Relaxed crystal structures

ZnBe2S3 (I-4m2), relaxed in HSE06:
{"group": "I-4m2", "cell": {"a": 3.547, "c": 15.318}, "sites": [["Zn", "2a", 0, 0, 0], ["Be", "4e", 0, 0, 0.3273], ["S", "4f", 0, 0.5, 0.0966], ["S", "2d", 0, 0.5, 0.75]]}

Ca2MgS3 (P-3m1), relaxed in HSE06:
{"group": "P-3m1", "cell": {"a": 3.914, "c": 9.581}, "sites": [["Mg", "1a", 0, 0, 0], ["Ca", "2d", "2/3", "1/3", 0.3251], ["S", "2d", "1/3", "2/3", 0.1488], ["S", "1b", 0, 0, 0.5]]}

MgBe2S3 (I-4m2), relaxed in HSE06:
{"group": "I-4m2", "cell": {"a": 3.575, "c": 15.775}, "sites": [["Mg", "2a", 0, 0, 0], ["Be", "4e", 0, 0, 0.3246], ["S", "4f", 0, 0.5, 0.1015], ["S", "2d", 0, 0.5, 0.75]]}

MgBe2S3 (Imm2), relaxed in HSE06:
{"group": "Imm2", "cell": {"a": 3.577, "b": 10.847, "c": 5.181}, "sites": [["Mg", "2a", 0, 0, 0], ["Be", "4d", 0, 0.3287, 0.001], ["S", "2b", 0, 0.5, 0.8091], ["S", "4d", 0, 0.1841, 0.7285]]}

Li2SiS3 (Imm2), relaxed in HSE06:
{"group": "Imm2", "cell": {"a": 3.585, "b": 11.377, "c": 5.66}, "sites": [["Si", "2a", 0, 0, 0], ["Li", "4d", 0, 0.3344, 0.0383], ["S", "2b", 0, 0.5, 0.7408], ["S", "4d", 0, 0.1552, 0.8096]]}

MgBe2S3 (R3m), relaxed in HSE06:
{"group": "R3m", "cell": {"a": 3.556, "c": 26.262}, "sites": [["Mg", "3a", 0, 0, 0.7349], ["Be", "3a", 0, 0, 0.5237], ["Be", "3a", 0, 0, 0.295], ["S", "3a", 0, 0, -0.0088], ["S", "3a", 0, 0, 0.4457], ["S", "3a", 0, 0, 0.217]]}

MgBe2S3 (P3m1), relaxed in HSE06:
{"group": "P3m1", "cell": {"a": 3.6, "c": 9.027}, "sites": [["Mg", "1a", 0, 0, 0], ["Be", "1b", "1/3", "2/3", 0.3457], ["Be", "1c", "2/3", "1/3", 0.6499], ["S", "1a", 0, 0, 0.2707], ["S", "1b", "1/3", "2/3", 0.5767], ["S", "1c", "2/3", "1/3", 0.8807]]}

MgBe2S3 (P-4m2), relaxed in HSE06:
{"group": "P-4m2", "cell": {"a": 3.576, "c": 15.747}, "sites": [["S", "1a", 0, 0, 0], ["Mg", "2g", 0, 0.5, 0.1009], ["S", "2f", 0.5, 0.5, 0.2026], ["Be", "2g", 0, 0.5, 0.7234], ["S", "2e", 0, 0, 0.3512], ["Be", "2g", 0, 0.5, 0.4256], ["S", "1c", 0.5, 0.5, 0.5]]}
